Relaxed point defects in Al4CO4 (Cc)

Each is one defect in a periodic cell, named by the atoms that it adds and removes. Nearby atoms may have rearranged, and its site needn't be the most stable one. Unless it was free, the lattice is the bulk crystal's, which may come from another functional.

O in place of one Al atom (Al31C8O33, charge -3), loosely relaxed in r2SCAN:
72
Lattice="2.9181 5.4306 -7.5447 2.9181 -5.4306 -7.5447 -10.395 0 0.0073" pbc="T T T"
Al 1.165 -0.881 -13.575
O 0.504 0.716 -13.178
O -2.053 -0.733 -12.869
Al -1.291 0.959 -12.78
O -4.616 0.455 -12.371
O 1.143 -1.909 -12.029
Al -3.692 -0.957 -12.046
Al 1.37 1.743 -11.968
O -0.897 1.527 -11.203
O 3.685 -1.481 -11.034
Al 1.994 -1.019 -10.619
C -3.672 -1.923 -10.353
C 1.597 0.767 -10.321
Al -5.493 -1.863 -9.758
Al -0.271 0.86 -9.768
Al -5.527 3.528 -9.796
O -6.182 -3.485 -9.272
O -0.957 -0.77 -9.312
O -6.157 1.946 -9.238
O 1.676 -1.959 -9.14
O 1.718 3.448 -9.117
Al 2.438 -3.598 -8.953
Al -2.753 -0.853 -9.037
Al 2.484 1.767 -9.02
O -3.352 0.753 -8.918
Al 0.107 -1.774 -8.252
O -5.509 -0.821 -8.254
Al -4.931 0.984 -8.282
O -5.508 4.58 -8.267
Al -5.095 -4.492 -8.225
O -0.34 -3.55 -8.233
O -0.279 1.881 -8.223
Al 0.146 3.647 -8.241
O -2.958 -1.425 -7.256
O 2.243 1.324 -7.267
O -2.961 4.072 -7.277
O 2.192 -3.916 -7.225
Al -4.698 -1.758 -6.856
Al 0.55 -4.43 -6.764
Al 0.517 0.973 -6.839
Al -4.69 3.73 -6.821
C -5.206 -3.556 -6.572
C -0.013 -0.814 -6.596
C -5.127 1.912 -6.582
C 0.083 4.591 -6.589
Al -1.823 -0.877 -5.999
Al -6.941 1.78 -6.012
Al -6.969 -3.527 -5.631
O -7.779 -1.834 -5.567
O -2.446 0.748 -5.472
O -7.635 3.315 -5.49
O -4.943 -0.736 -5.409
O 0.243 1.938 -5.361
O 0.09 -3.458 -5.344
Al 0.884 -1.828 -5.26
Al -4.227 0.907 -5.254
Al 1.031 3.619 -5.257
Al -6.523 -1.019 -4.533
O -6.941 0.795 -4.49
Al -1.317 1.746 -4.464
O -1.83 -1.854 -4.445
O -6.176 -2.774 -3.977
O 0.713 -1.422 -3.483
O -4.419 1.299 -3.474
Al -0.977 -1.005 -3.053
Al -6.159 1.68 -3.069
C -6.643 -1.91 -2.855
C -1.396 0.823 -2.778
Al -3.233 0.855 -2.194
O -3.878 -0.775 -1.717
O -6.435 0.703 -1.587
Al -5.666 -0.981 -1.523

O in place of one Al atom (Al31C8O33, charge +2, atomic moments summing to 0.6 μB), loosely relaxed in r2SCAN:
72
Lattice="2.9181 5.4306 -7.5447 2.9181 -5.4306 -7.5447 -10.395 0 0.0073" pbc="T T T"
Al 1.209 -0.884 -13.595
O 0.575 0.77 -13.296
O -1.963 -0.783 -12.806
Al -1.133 0.841 -12.74
O -4.377 0.581 -12.218
Al 1.563 1.805 -12.205
O 1.061 -1.925 -12.113
Al -3.646 -0.962 -12.037
O 3.579 -1.356 -11.033
O -0.334 1.091 -10.906
Al 1.806 -1.04 -10.713
O -2.436 2.408 -10.685
C 1.201 0.81 -10.594
C -3.755 -1.947 -10.387
Al -5.571 -1.84 -9.804
Al -1.361 1.02 -9.399
O -6.359 1.81 -9.285
Al -6.496 3.575 -9.323
O -6.21 -3.438 -9.226
O 1.634 -1.891 -9.169
O -1.1 -0.763 -9.186
O 1.92 3.48 -9.151
Al 2.198 1.588 -9.102
Al 2.405 -3.539 -9.037
Al -2.853 -1.07 -8.989
O -3.165 0.744 -8.929
O -0.338 -3.511 -8.264
O -5.404 -0.819 -8.28
Al -4.938 0.959 -8.349
Al -5.132 -4.468 -8.215
Al 0.087 -1.714 -8.242
O -0.347 1.968 -8.229
Al 0.229 3.71 -8.241
O -5.57 4.569 -8.207
O 2.219 -3.933 -7.297
O 2.164 1.327 -7.329
O -2.968 4.073 -7.278
O -2.947 -1.501 -7.239
Al 0.541 -4.397 -6.86
Al -4.663 -1.803 -6.861
Al 0.475 0.998 -6.812
Al -4.678 3.704 -6.77
C -5.155 1.89 -6.668
C 0.117 4.634 -6.609
C -5.136 -3.604 -6.485
C 0.064 -0.817 -6.543
Al -6.994 1.824 -6.095
Al -1.788 -0.874 -6.048
Al -7.003 -3.704 -5.915
O -2.433 0.75 -5.559
O -7.626 3.383 -5.536
O 0.253 -3.451 -5.371
O -4.906 -0.751 -5.433
O 0.249 1.99 -5.361
O -7.615 -2.046 -5.304
Al -4.199 0.932 -5.318
Al 1 -1.818 -5.204
Al 1.024 3.657 -5.247
Al -6.486 -0.883 -4.703
O -1.846 -1.88 -4.514
O -7.007 0.785 -4.542
Al -1.33 1.76 -4.534
O 0.721 -1.355 -3.453
O -4.48 1.275 -3.529
Al -1.043 -0.932 -3.211
Al -6.207 1.706 -3.141
C -5.83 -1.93 -2.978
C -1.419 0.865 -2.839
Al -3.235 0.948 -2.263
O -3.832 -0.719 -1.733
O -6.529 0.675 -1.682
Al -5.551 -0.722 -1.32

O in place of one Al atom (Al31C8O33, charge -2, atomic moments summing to 0.6 μB), loosely relaxed in r2SCAN:
72
Lattice="2.9181 5.4306 -7.5447 2.9181 -5.4306 -7.5447 -10.395 0 0.0073" pbc="T T T"
Al 1.152 -0.866 -13.51
O 0.492 0.749 -13.121
O -2.091 -0.759 -12.921
Al -1.325 0.904 -12.776
O -4.493 0.567 -12.33
O 1.133 -1.915 -12.007
Al -3.68 -0.923 -12.037
Al 1.507 1.737 -12.015
O -1.261 1.22 -11.114
O 3.668 -1.456 -11.037
Al 1.974 -1.007 -10.608
C -3.674 -1.897 -10.36
C 1.55 0.796 -10.346
Al -5.497 -1.854 -9.78
Al -0.322 0.827 -9.779
Al -5.567 3.544 -9.788
O -6.178 -3.49 -9.302
O -0.948 -0.805 -9.259
O -6.173 1.952 -9.251
O 1.686 -1.966 -9.136
Al -2.745 -0.82 -9.053
O 1.708 3.459 -9.12
Al 2.439 -3.611 -9.037
Al 2.458 1.777 -9.022
O -3.39 0.77 -8.89
O -5.536 -0.835 -8.268
Al -4.976 0.964 -8.274
O -5.493 4.598 -8.284
Al -5.086 -4.471 -8.246
O -0.333 -3.572 -8.246
Al 0.116 -1.795 -8.237
O -0.284 1.865 -8.231
Al 0.134 3.632 -8.237
O 2.194 -3.986 -7.305
O -2.938 -1.433 -7.276
O 2.236 1.332 -7.266
O -2.978 4.102 -7.195
Al -4.673 -1.759 -6.899
Al 0.527 -4.461 -6.822
Al 0.512 0.962 -6.845
Al -4.72 3.714 -6.83
C -5.189 -3.552 -6.588
C 0.033 -0.839 -6.575
C -5.164 1.91 -6.591
C 0.056 4.581 -6.58
Al -1.803 -0.894 -6.016
Al -6.965 1.801 -5.996
Al -7.016 -3.637 -5.926
O -7.706 -1.975 -5.484
O -4.948 -0.718 -5.48
O -2.442 0.736 -5.508
O -7.657 3.346 -5.475
O 0.166 -3.489 -5.373
O 0.234 1.928 -5.366
Al 0.932 -1.855 -5.254
Al -4.218 0.915 -5.293
Al 1 3.599 -5.252
Al -6.496 -1.009 -4.603
O -1.818 -1.896 -4.465
O -6.954 0.761 -4.466
Al -1.331 1.739 -4.489
O -5.851 -2.39 -3.668
O 0.715 -1.429 -3.498
O -4.426 1.28 -3.501
Al -0.987 -1.019 -3.073
Al -6.141 1.719 -3.075
C -1.407 0.805 -2.819
C -6.608 -1.825 -2.68
Al -3.232 0.853 -2.226
O -3.884 -0.76 -1.7
O -6.401 0.78 -1.56
Al -5.636 -0.852 -1.351

C in place of one Al atom (Al31C9O32, charge +1), loosely relaxed in r2SCAN:
72
Lattice="2.9181 5.4306 -7.5447 2.9181 -5.4306 -7.5447 -10.395 0 0.0073" pbc="T T T"
Al 1.117 -0.843 -13.533
O 0.4 0.765 -13.005
O -2.075 -0.746 -12.908
Al -1.379 0.928 -12.789
O 1.128 -1.875 -12.014
Al -3.595 -0.953 -11.961
Al 1.555 1.785 -12.032
O -3.908 0.961 -11.819
O 3.678 -1.358 -11.035
O -1.779 1.422 -10.938
Al 1.942 -0.963 -10.62
C -3.202 1.708 -10.588
C 1.418 0.851 -10.363
C -3.585 3.162 -10.392
C -3.682 -1.959 -10.344
Al -5.525 -1.877 -9.791
Al -5.503 3.464 -9.81
Al -0.399 0.931 -9.729
O -3.488 0.889 -9.446
O -6.184 -3.483 -9.285
O -0.995 -0.716 -9.299
O -6.233 1.907 -9.321
O 1.708 -1.929 -9.132
Al -2.75 -0.894 -9.097
O 1.706 3.498 -9.133
Al 2.431 -3.603 -9.015
Al 2.388 1.822 -9.034
Al -5.072 -4.537 -8.313
O -0.326 -3.522 -8.259
Al 0.125 -1.738 -8.272
O -5.444 -0.795 -8.306
Al -5.084 0.979 -8.326
O -5.478 4.528 -8.31
O -0.353 1.931 -8.213
Al 0.143 3.699 -8.237
O -2.966 -1.212 -7.322
O 2.212 1.424 -7.265
O -2.975 4.088 -7.263
O 2.235 -4.02 -7.23
Al -4.656 -1.715 -6.895
Al 0.5 -4.412 -6.843
Al 0.502 1.015 -6.829
Al -4.694 3.695 -6.844
C -5.14 -3.54 -6.645
C 0.059 -0.806 -6.604
C -5.137 1.869 -6.625
C 0.037 4.639 -6.574
Al -6.947 -3.54 -5.98
Al -1.764 -0.828 -6.015
Al -6.972 1.839 -6.001
O -7.63 -1.961 -5.48
O -2.421 0.78 -5.508
O -7.622 3.486 -5.467
O 0.222 -3.464 -5.355
O -4.906 -0.804 -5.374
Al 0.977 -1.804 -5.273
Al -4.197 0.883 -5.28
O 0.251 1.969 -5.341
Al 0.976 3.635 -5.253
O -1.771 -1.861 -4.488
Al -6.458 -1.039 -4.492
O -6.94 0.741 -4.493
Al -1.329 1.781 -4.465
O 0.81 -1.39 -3.502
O -4.418 1.296 -3.517
Al -0.924 -0.976 -3.074
Al -6.134 1.66 -3.103
C -1.405 0.829 -2.803
Al -3.238 0.852 -2.232
O -3.901 -0.78 -1.745
O -6.463 0.561 -1.731
Al -5.649 -1.064 -1.498

Al in place of one O atom (Al33C8O31, charge +1), loosely relaxed in r2SCAN:
72
Lattice="2.9181 5.4306 -7.5447 2.9181 -5.4306 -7.5447 -10.395 0 0.0073" pbc="T T T"
Al 1.233 -0.765 -13.6
O 0.519 0.808 -13.088
O -1.984 -0.775 -12.91
Al -1.286 0.91 -12.84
O 1.266 -1.798 -12.09
Al -3.572 -0.938 -12.04
O -4.061 0.808 -12.004
Al 1.558 1.843 -12.022
O -1.499 1.338 -11.082
O 3.685 -1.325 -11.016
Al -3.217 1.724 -10.653
Al 1.969 -0.887 -10.624
C -3.712 -1.9 -10.396
C 1.485 0.918 -10.361
Al -5.525 -1.84 -9.757
Al -0.348 0.897 -9.791
Al -5.469 3.552 -9.818
O -1.007 -0.7 -9.292
O -6.163 1.961 -9.285
O -6.242 -3.431 -9.25
O 1.631 -1.846 -9.186
O -3.483 0.772 -9.158
Al -2.776 -0.9 -9.049
Al 2.473 1.819 -9.031
O 1.795 3.591 -8.983
Al 2.361 -3.493 -8.922
Al -5.118 -4.481 -8.266
O -0.509 -3.445 -8.303
Al 0.084 -1.701 -8.269
O -5.511 -0.805 -8.252
Al -5.041 0.96 -8.269
O -0.336 1.932 -8.255
Al 0.05 3.675 -8.309
O -5.41 4.551 -8.282
O -2.975 -1.289 -7.271
O 2.221 1.412 -7.28
O -2.874 4.122 -7.276
Al 2.398 4.739 -7.209
Al 0.494 -4.189 -6.935
Al -4.692 -1.723 -6.86
Al 0.5 1.009 -6.855
Al -4.598 3.692 -6.841
C 0.26 4.704 -6.66
C -5.157 -3.534 -6.609
C 0.034 -0.79 -6.582
C -5.134 1.899 -6.597
Al -7.031 -3.689 -6.078
Al -1.793 -0.821 -5.995
Al -6.954 1.796 -6.012
O -7.683 3.476 -5.581
O -7.64 -2.015 -5.514
O -2.438 0.793 -5.466
O -4.947 -0.764 -5.378
O 0.22 1.977 -5.373
O 0.203 -3.434 -5.349
Al 0.996 -1.793 -5.275
Al -4.223 0.894 -5.263
Al 0.913 3.607 -5.173
Al -6.518 -0.997 -4.519
O -6.993 0.796 -4.505
Al -1.341 1.803 -4.451
O -1.795 -1.816 -4.432
O 0.773 -1.376 -3.49
O -4.461 1.327 -3.518
Al -0.919 -0.92 -3.068
Al -6.178 1.714 -3.097
C -6.573 -1.9 -2.846
C -1.431 0.878 -2.753
Al -3.29 0.918 -2.237
O -3.921 -0.715 -1.733
O -6.456 0.774 -1.613
Al -5.711 -0.874 -1.514

Al in place of one O atom (Al33C8O31, charge +3), loosely relaxed in r2SCAN:
72
Lattice="2.9181 5.4306 -7.5447 2.9181 -5.4306 -7.5447 -10.395 0 0.0073" pbc="T T T"
Al 1.15 -0.875 -13.58
O 0.478 0.747 -13.083
O -2.056 -0.759 -12.934
Al -1.305 0.878 -12.85
Al 1.45 1.836 -12.102
O 1.16 -1.902 -12.045
Al -3.605 -0.991 -12.047
O 3.769 -1.089 -11.066
Al 3.734 0.83 -11.134
O -1.393 1.325 -11.071
Al 1.878 -1.076 -10.635
Al -3.066 1.776 -10.55
C 1.715 0.833 -10.461
C -3.638 -1.895 -10.373
Al -5.438 -1.855 -9.754
Al -0.212 0.841 -9.809
Al -5.444 3.615 -9.813
O -6.142 1.769 -9.546
O -6.16 -3.439 -9.331
O -0.862 -0.765 -9.327
O 1.741 -1.943 -9.131
Al -2.664 -0.921 -9.06
O -3.375 0.761 -9.129
O 1.757 3.495 -9.142
Al 2.469 -3.618 -9.048
Al 2.408 1.851 -8.957
Al -5.065 -4.483 -8.298
O -5.465 -0.824 -8.27
Al -4.956 0.912 -8.269
O -0.157 1.856 -8.305
Al 0.165 3.682 -8.273
O -5.522 4.59 -8.293
O -0.304 -3.55 -8.231
Al 0.162 -1.791 -8.24
O 2.227 -4.003 -7.285
O -2.921 -1.347 -7.306
O 2.269 1.341 -7.268
O -2.964 4.122 -7.283
Al 0.546 -4.461 -6.888
Al -4.64 -1.73 -6.864
Al -4.682 3.714 -6.882
Al 0.551 0.949 -6.827
C -5.135 1.898 -6.668
C -5.148 -3.546 -6.612
C 0.064 -0.864 -6.576
C 0.069 4.61 -6.589
Al -6.966 -3.546 -6.031
Al -1.777 -0.841 -6.029
Al -6.929 1.811 -6.009
O -2.414 0.776 -5.557
O -7.599 -1.938 -5.507
O -7.615 3.418 -5.519
O -4.893 -0.761 -5.394
O 0.277 1.946 -5.357
Al 1.05 -1.763 -5.253
Al -4.192 0.917 -5.301
Al 1.028 3.581 -5.336
O 0.374 -3.603 -5.159
O -1.78 -1.862 -4.492
Al -6.451 -0.95 -4.507
O -6.926 0.811 -4.492
Al -1.321 1.737 -4.511
O 0.793 -1.428 -3.498
O -4.395 1.326 -3.53
Al -0.915 -0.964 -3.085
Al -6.107 1.714 -3.097
C -6.546 -1.88 -2.83
C -1.386 0.838 -2.832
Al -3.219 0.867 -2.254
O -3.859 -0.752 -1.735
O -6.401 0.769 -1.61
Al -5.633 -0.873 -1.486

Al in place of one O atom (Al33C8O31, charge +5), loosely relaxed in r2SCAN:
72
Lattice="2.9181 5.4306 -7.5447 2.9181 -5.4306 -7.5447 -10.395 0 0.0073" pbc="T T T"
Al 1.151 -0.867 -13.579
O 0.456 0.754 -13.086
O -2.038 -0.735 -12.954
Al -1.315 0.908 -12.828
O 1.142 -1.905 -12.059
Al -3.382 -1.416 -12.099
Al 1.425 1.842 -12.113
O 3.797 -1.021 -11.072
Al 3.532 0.83 -11.046
O -1.369 1.349 -11.039
Al 1.826 -1.094 -10.645
C 1.672 0.829 -10.453
C -3.637 -1.914 -10.347
Al -2.798 1.969 -10.22
Al -5.456 -1.836 -9.761
Al -0.182 0.815 -9.787
Al -5.469 3.608 -9.8
O -6.15 1.741 -9.569
O -6.18 -3.421 -9.319
O -0.851 -0.784 -9.348
Al 2.435 -3.637 -9.14
O 1.743 -1.95 -9.141
Al -2.636 -0.928 -9.058
O -3.367 0.759 -9.107
O 1.742 3.498 -9.135
Al 2.372 1.863 -8.938
Al -5.088 -4.49 -8.303
O -5.439 -0.83 -8.261
Al -4.971 0.914 -8.258
O -0.195 1.857 -8.307
Al 0.154 3.69 -8.263
O -5.531 4.592 -8.29
O -0.313 -3.558 -8.233
Al 0.161 -1.808 -8.238
O 2.208 -3.97 -7.347
O -2.883 -1.367 -7.32
O 2.241 1.292 -7.283
O -2.955 4.111 -7.282
Al 0.539 -4.455 -6.889
Al -4.571 -1.713 -6.863
Al -4.665 3.714 -6.917
Al 0.521 0.938 -6.822
C -5.135 -3.524 -6.615
C 0.067 -0.883 -6.578
C -5.16 1.91 -6.646
C 0.076 4.62 -6.581
Al -6.942 -3.196 -6.427
Al -1.765 -0.841 -6.03
Al -6.966 1.718 -6.031
O -2.419 0.78 -5.597
O -7.607 -1.896 -5.491
O -7.608 3.358 -5.527
O -4.875 -0.767 -5.391
O 0.278 1.95 -5.36
Al -4.183 0.918 -5.295
Al 1.033 3.58 -5.34
Al 1.029 -1.749 -5.224
O 0.427 -3.64 -5.102
O -1.782 -1.866 -4.5
Al -6.417 -0.952 -4.487
O -6.939 0.784 -4.475
Al -1.332 1.737 -4.545
O 0.784 -1.426 -3.481
O -4.419 1.318 -3.527
Al -0.935 -0.972 -3.087
Al -6.125 1.668 -3.072
C -1.42 0.823 -2.882
C -6.557 -1.85 -2.798
Al -3.23 0.866 -2.258
O -3.872 -0.754 -1.734
O -6.414 0.789 -1.567
Al -5.633 -0.82 -1.45

Al in place of one O atom (Al33C8O31, charge -1), loosely relaxed in r2SCAN:
72
Lattice="2.9181 5.4306 -7.5447 2.9181 -5.4306 -7.5447 -10.395 0 0.0073" pbc="T T T"
Al 5.417 -0.175 -14.819
Al 1.251 -0.759 -13.599
O 0.48 0.793 -13.081
O -1.987 -0.787 -12.872
Al -1.318 0.901 -12.809
O 1.212 -1.826 -12.118
Al -3.63 -0.924 -12.058
Al 1.519 1.805 -12.006
O -3.953 0.836 -11.768
O 3.696 -1.368 -11.056
O -1.422 1.37 -11.036
Al 1.981 -1.01 -10.635
Al -3.113 1.753 -10.51
C -3.679 -1.885 -10.376
C 1.525 0.801 -10.372
Al -5.507 -1.853 -9.79
Al -0.287 0.848 -9.774
Al -5.463 3.555 -9.798
O -6.185 -3.459 -9.344
O -0.969 -0.746 -9.285
O -6.151 1.952 -9.287
O 1.692 -1.996 -9.188
O 1.644 3.442 -9.229
Al 2.401 -3.759 -9.091
Al 2.465 1.808 -9.073
Al -2.747 -0.925 -9.03
O -3.409 0.778 -9.036
O -0.433 -3.484 -8.293
Al 0.151 -1.761 -8.281
O -5.506 -0.816 -8.263
Al -5.033 0.952 -8.251
O -0.332 1.901 -8.266
Al 0.091 3.676 -8.321
O -5.308 4.53 -8.267
Al -5.17 -4.489 -8.244
O -2.975 -1.383 -7.277
O 2.238 1.393 -7.308
O -2.873 4.106 -7.244
Al 0.575 -4.228 -6.857
Al -4.711 -1.761 -6.864
Al 0.518 0.994 -6.888
Al -4.601 3.684 -6.805
C 0.223 4.68 -6.659
C -5.226 -3.55 -6.566
C 0.058 -0.813 -6.602
C -5.148 1.888 -6.586
Al -1.789 -0.862 -6.032
Al -6.968 1.791 -5.999
Al -7.093 -3.746 -5.855
O -2.472 0.777 -5.636
O -7.652 -2.002 -5.442
O -4.946 -0.788 -5.384
O 0.206 1.982 -5.446
O -7.671 3.324 -5.402
O 0.139 -3.413 -5.326
Al 0.981 -1.807 -5.253
Al -4.233 0.873 -5.273
Al 0.974 3.605 -5.24
Al -1.385 1.798 -4.612
O -1.828 -1.851 -4.486
Al -6.501 -1.01 -4.483
O -6.977 0.764 -4.484
O 0.771 -1.376 -3.478
O -4.474 1.304 -3.523
Al -0.96 -0.935 -3.112
Al -6.185 1.721 -3.081
C -1.495 0.866 -2.989
C -6.545 -1.886 -2.8
Al -3.263 0.902 -2.257
O -3.929 -0.704 -1.718
O -6.457 0.81 -1.571
Al -5.719 -0.838 -1.46

Al in place of one O atom (Al33C8O31, charge -3), loosely relaxed in r2SCAN:
72
Lattice="2.9181 5.4306 -7.5447 2.9181 -5.4306 -7.5447 -10.395 0 0.0073" pbc="T T T"
Al 1.092 -0.852 -13.555
O 0.34 0.71 -13.024
O -2.093 -0.816 -12.922
Al -1.452 0.862 -12.764
O 1.038 -1.897 -12.056
Al 1.421 1.784 -12.061
Al -3.73 -0.959 -12.037
Al -5.345 0.828 -11.684
O 3.486 -1.718 -11.002
O -1.497 1.338 -11.008
Al 1.888 -1.01 -10.658
Al -3.286 1.678 -10.584
C 1.503 0.832 -10.392
C -3.62 -1.94 -10.333
Al -5.485 -1.767 -9.855
Al -0.327 0.848 -9.762
Al -5.485 3.556 -9.826
O -6.124 -3.436 -9.281
O -0.954 -0.769 -9.257
O 1.633 -1.913 -9.158
Al 2.484 -3.524 -9.14
O -6.252 2.113 -9.079
O 1.664 3.492 -9.146
Al -2.736 -0.909 -9.013
O -3.305 0.804 -8.951
Al 2.406 1.828 -9.027
Al -5.066 -4.452 -8.25
O -0.342 -3.556 -8.294
O -5.469 -0.818 -8.259
Al -5.021 0.962 -8.34
O -5.497 4.628 -8.282
Al 0.115 -1.792 -8.211
O -0.287 1.871 -8.248
Al 0.105 3.658 -8.246
O 2.179 -3.91 -7.426
O 2.241 1.295 -7.301
O -2.995 4.105 -7.28
O -2.937 -1.382 -7.247
Al -4.681 -1.74 -6.856
Al -4.73 3.687 -6.871
Al 0.552 -4.45 -6.836
Al 0.536 0.963 -6.827
C -5.194 -3.535 -6.579
C -5.096 1.845 -6.616
C 0 4.604 -6.605
C 0.083 -0.851 -6.543
Al -7.084 -3.545 -6.006
Al -1.75 -0.885 -5.987
Al -6.924 1.733 -6.04
O -7.542 -1.713 -5.685
O -0.104 -3.4 -5.562
O -2.39 0.757 -5.533
O -7.605 3.269 -5.541
O -4.863 -0.783 -5.353
O 0.254 2.004 -5.431
Al 1.079 -1.968 -5.257
Al -4.163 0.889 -5.281
Al 1.086 3.756 -5.243
Al -6.456 -0.974 -4.492
O -6.897 0.795 -4.462
Al -1.276 1.794 -4.53
O -1.881 -1.855 -4.428
O 0.759 -1.404 -3.515
O -4.382 1.299 -3.514
Al -0.943 -0.982 -3.092
Al -6.1 1.705 -3.073
C -1.373 0.842 -2.867
C -6.545 -1.86 -2.803
Al -3.193 0.865 -2.246
O -3.878 -0.748 -1.743
O -6.381 0.784 -1.561
Al -5.66 -0.872 -1.475

Al in place of one O atom (Al33C8O31, charge +2, atomic moments summing to 0.4 μB), loosely relaxed in r2SCAN:
72
Lattice="2.9181 5.4306 -7.5447 2.9181 -5.4306 -7.5447 -10.395 0 0.0073" pbc="T T T"
Al 1.144 -0.875 -13.573
O 0.473 0.741 -13.077
O -2.022 -0.774 -12.936
Al -1.316 0.886 -12.836
Al 1.456 1.83 -12.098
O 1.13 -1.909 -12.042
Al -3.596 -0.913 -12.04
Al 3.818 0.808 -11.173
O -1.337 1.363 -11.064
O 3.698 -1.263 -11.041
Al 1.886 -1.095 -10.628
Al -3.081 1.734 -10.647
C 1.733 0.82 -10.454
C -3.646 -1.889 -10.38
Al -5.453 -1.869 -9.762
Al -0.194 0.846 -9.803
Al -5.45 3.603 -9.812
O -6.164 1.845 -9.452
O -6.156 -3.463 -9.316
O -0.872 -0.757 -9.327
O -3.391 0.774 -9.161
O 1.724 -1.954 -9.113
Al -2.677 -0.899 -9.072
O 1.745 3.495 -9.146
Al 2.473 -3.623 -9.024
Al 2.427 1.857 -8.96
Al -5.044 -4.487 -8.297
O -5.472 -0.813 -8.281
Al -4.963 0.933 -8.281
O -0.164 1.861 -8.296
Al 0.162 3.681 -8.266
O -5.507 4.59 -8.291
O -0.306 -3.552 -8.233
Al 0.148 -1.788 -8.238
O 2.241 -4.019 -7.257
O -2.923 -1.318 -7.311
O 2.268 1.369 -7.257
O -2.949 4.11 -7.296
Al 0.542 -4.457 -6.874
Al -4.644 -1.721 -6.88
Al -4.666 3.71 -6.881
Al 0.553 0.962 -6.827
C -5.122 1.897 -6.656
C -5.117 -3.536 -6.632
C 0.062 -0.846 -6.582
C 0.068 4.605 -6.58
Al -6.926 -3.578 -5.989
Al -1.775 -0.837 -6.027
Al -6.92 1.844 -6.003
O -7.606 -1.957 -5.513
O -2.414 0.774 -5.542
O -7.605 3.453 -5.51
O -4.901 -0.761 -5.399
O 0.271 1.943 -5.357
Al 1.037 -1.776 -5.267
Al -4.192 0.914 -5.295
Al 1.028 3.582 -5.308
O 0.289 -3.545 -5.241
O -1.793 -1.858 -4.49
Al -6.464 -0.956 -4.513
O -6.928 0.816 -4.498
Al -1.319 1.742 -4.501
O 0.79 -1.424 -3.508
O -4.392 1.323 -3.525
Al -0.919 -0.968 -3.088
Al -6.107 1.722 -3.104
C -6.552 -1.903 -2.846
C -1.381 0.837 -2.82
Al -3.216 0.864 -2.248
O -3.859 -0.757 -1.738
O -6.39 0.756 -1.629
Al -5.636 -0.898 -1.506

Al in place of one O atom (Al33C8O31, charge +4, atomic moments summing to 0.3 μB), loosely relaxed in r2SCAN:
72
Lattice="2.9181 5.4306 -7.5447 2.9181 -5.4306 -7.5447 -10.395 0 0.0073" pbc="T T T"
Al 1.152 -0.875 -13.581
O 0.472 0.748 -13.086
O -2.042 -0.755 -12.938
Al -1.303 0.885 -12.842
O 1.151 -1.905 -12.052
Al -3.515 -1.17 -12.061
Al 1.436 1.841 -12.108
O 3.776 -1.061 -11.068
Al 3.627 0.829 -11.09
O -1.371 1.337 -11.059
Al 1.853 -1.087 -10.64
C 1.699 0.831 -10.459
Al -2.931 1.874 -10.399
C -3.639 -1.905 -10.35
Al -5.452 -1.846 -9.755
Al -0.191 0.828 -9.795
Al -5.461 3.609 -9.806
O -6.148 1.756 -9.557
O -6.167 -3.434 -9.33
O -0.857 -0.772 -9.334
Al 2.456 -3.624 -9.089
O 1.74 -1.946 -9.135
Al -2.649 -0.923 -9.052
O -3.366 0.762 -9.117
O 1.753 3.496 -9.14
Al 2.391 1.855 -8.946
Al -5.076 -4.49 -8.308
O -5.455 -0.827 -8.266
Al -4.963 0.911 -8.268
O -0.165 1.856 -8.304
Al 0.162 3.685 -8.271
O -5.526 4.589 -8.291
O -0.31 -3.554 -8.233
Al 0.162 -1.799 -8.238
O 2.216 -3.989 -7.314
O -2.909 -1.355 -7.309
O 2.26 1.319 -7.272
O -2.961 4.119 -7.284
Al 0.539 -4.459 -6.888
Al -4.616 -1.719 -6.864
Al -4.674 3.709 -6.896
Al 0.541 0.944 -6.822
C -5.142 1.898 -6.665
C -5.133 -3.541 -6.616
C 0.063 -0.871 -6.577
C 0.072 4.613 -6.588
Al -6.954 -3.404 -6.196
Al -1.773 -0.841 -6.028
Al -6.938 1.773 -6.021
O -2.416 0.778 -5.575
O -7.605 -1.915 -5.504
O -7.611 3.392 -5.524
O -4.888 -0.763 -5.391
O 0.279 1.946 -5.356
Al -4.187 0.919 -5.301
Al 1.028 3.579 -5.341
Al 1.037 -1.755 -5.241
O 0.392 -3.62 -5.134
O -1.783 -1.863 -4.494
Al -6.441 -0.943 -4.502
O -6.933 0.804 -4.486
Al -1.326 1.736 -4.525
O 0.788 -1.427 -3.492
O -4.405 1.324 -3.531
Al -0.924 -0.967 -3.086
Al -6.113 1.697 -3.091
C -1.4 0.832 -2.852
C -6.557 -1.858 -2.819
Al -3.224 0.867 -2.258
O -3.865 -0.753 -1.737
O -6.407 0.777 -1.597
Al -5.631 -0.848 -1.47
